Relaxed structures: Cu3Sn with Ag on 6 of 30 Cu sites and In on 4 of 10 Sn sites

The cell and atoms relaxed within their starting symmetry. The learned potential PET-MAD chose the sites of any additives.

The crystal (Ag6Cu24In4Sn6), relaxed in r2SCAN:
{"group": "Amm2", "cell": {"a": 4.361, "b": 5.567, "c": 49.161}, "sites": [["Ag", "2a", 0, 0, 0.8785], ["Ag", "2b", 0.5, 0, 0.3375], ["Ag", "4d", 0, 0.2474, 0.8141], ["Ag", "4e", 0.5, 0.2475, 0.7799], ["Cu", "2a", 0, 0, 0.5684], ["Cu", "2a", 0, 0, 0.6642], ["Cu", "2a", 0, 0, 0.7592], ["Cu", "2a", 0, 0, 0.9734], ["Cu", "2b", 0.5, 0, 0.0326], ["Cu", "2b", 0.5, 0, 0.127], ["Cu", "2b", 0.5, 0, 0.2205], ["Cu", "2b", 0.5, 0, 0.438], ["Cu", "4d", 0, 0.2326, 0.0183], ["Cu", "4d", 0, 0.2344, 0.4241], ["Cu", "4d", 0, 0.249, 0.7089], ["Cu", "4d", 0, 0.2495, 0.1133], ["Cu", "4e", 0.5, 0.2307, 0.9878], ["Cu", "4e", 0.5, 0.236, 0.3927], ["Cu", "4e", 0.5, 0.2431, 0.6778], ["Cu", "4e", 0.5, 0.2484, 0.5827], ["In", "2a", 0, 0, 0.2563], ["In", "2a", 0, 0, 0.3738], ["In", "2b", 0.5, 0, 0.5347], ["In", "2b", 0.5, 0, 0.8415], ["Sn", "2a", 0, 0, 0.0664], ["Sn", "2a", 0, 0, 0.1618], ["Sn", "2a", 0, 0, 0.4726], ["Sn", "2b", 0.5, 0, 0.6296], ["Sn", "2b", 0.5, 0, 0.7262], ["Sn", "2b", 0.5, 0, 0.9384]]}
